Relaxed structures: Na0.5Ag0.5TaO3/Ba0.5Sr0.5TiO3 on Sr0.5Pb0.5TiO3(001)

Each layer is strained to the substrate's lattice, and an alloy is one ordered cell. In a superlattice, the layers' middles were held while the interfaces relaxed.

A superlattice of the two layers (Ag6Ba5Na7O72Sr6Ta13Ti11), relaxed in r2SCAN:
120
Lattice="5.544 0 0 0 5.544 0 0 0 47.2629" pbc="T T T"
O 4.207 1.371 0.041
O 1.4 4.146 0.042
O 4.211 4.13 0.199
O 0.048 0.055 2.017
O 2.722 2.717 1.98
Sr 5.537 2.764 2.034
Ba 2.768 5.536 2.012
Ti 0 0.007 3.947
O 4.179 4.126 3.944
O 1.369 1.409 4.02
O 4.178 1.408 3.981
Ti 2.762 2.768 4.005
O 1.369 4.127 3.979
O 2.785 2.779 5.956
Sr 5.542 2.774 5.967
Ba 2.773 5.542 5.962
O 5.536 5.531 5.967
Ti 0 0 7.939
O 1.365 1.407 7.937
O 4.179 1.407 7.94
Ti 2.772 2.772 7.939
O 1.365 4.137 7.937
O 4.179 4.137 7.94
O 0.002 0 9.923
Ba 2.772 0 9.923
Sr 0 2.773 9.923
O 2.77 2.772 9.923
Ti 0 0 11.908
O 1.365 1.407 11.909
O 4.179 1.407 11.906
Ti 2.772 2.772 11.908
O 1.365 4.137 11.91
O 4.179 4.137 11.907
Ba 2.772 0 13.893
O 5.542 0 13.893
Sr 0 2.771 13.893
O 2.774 2.772 13.893
Ti 0.013 0.057 15.875
O 1.356 1.383 15.859
O 4.175 1.385 15.882
Ti 2.779 2.819 15.877
O 1.357 4.112 15.872
O 4.168 4.113 15.896
Sr 0.005 2.818 17.838
O 0.028 0.004 17.863
Ba 2.777 0.024 17.883
O 2.73 2.74 17.858
Ti 0.001 0.083 19.835
O 4.202 1.38 19.839
Ti 2.782 2.858 19.831
O 4.181 4.095 19.759
O 1.381 1.347 19.938
O 1.368 4.085 19.856
Sr 5.533 2.825 21.646
Na 2.78 0.086 21.655
O 2.893 2.815 21.824
O 5.425 5.428 21.822
O 1.171 1.583 23.554
O 1.602 4.358 23.729
Ta 5.534 0.027 23.761
O 3.927 1.14 23.787
Ta 2.766 2.789 23.765
O 4.393 3.906 23.935
O 0.183 0.182 25.741
O 2.551 2.614 25.741
Na 2.74 0.027 25.76
Ag 0.034 2.738 25.755
O 4.334 3.978 27.4
Ta 5.522 0.014 27.699
O 3.941 1.167 27.691
Ta 2.761 2.798 27.698
O 1.604 4.373 27.721
O 1.222 1.546 27.988
Na 2.744 0.034 29.659
Ag 5.515 2.805 29.656
O 3.027 2.956 29.658
O 5.342 5.296 29.658
O 1.231 1.541 31.29
Ta 0 0 31.613
O 3.954 1.182 31.616
Ta 2.772 2.772 31.613
O 1.59 4.362 31.609
O 4.313 4.003 31.935
O 0.205 0.252 33.569
O 2.516 2.572 33.569
Ag 0.032 2.739 33.569
Na 2.791 5.524 33.569
O 4.313 4.003 35.203
Ta 0 0 35.525
O 3.954 1.182 35.522
Ta 2.772 2.772 35.525
O 1.59 4.362 35.528
O 1.231 1.541 35.848
Na 2.753 0.02 37.481
Ag 5.512 2.805 37.481
O 3.028 2.972 37.481
O 5.339 5.292 37.481
O 1.227 1.543 39.111
O 3.947 1.181 39.433
Ta 2.771 2.77 39.422
O 1.589 4.363 39.435
Ta 5.543 5.543 39.444
O 4.309 4.001 39.76
O 0.189 0.259 41.39
O 2.507 2.567 41.381
Ag 0.028 2.748 41.395
Na 2.803 5.526 41.384
O 4.311 4 43.049
O 3.923 1.167 43.341
Ta 2.795 2.776 43.308
O 1.591 4.378 43.333
Ta 0.025 0.022 43.369
O 1.194 1.579 43.659
O 2.979 2.95 45.281
O 5.381 5.343 45.307
Na 2.761 5.535 45.282
Ag 0.007 2.788 45.386
O 1.428 1.343 47.146
Ta 2.762 2.764 47.203
Ti 5.5 5.512 47.195
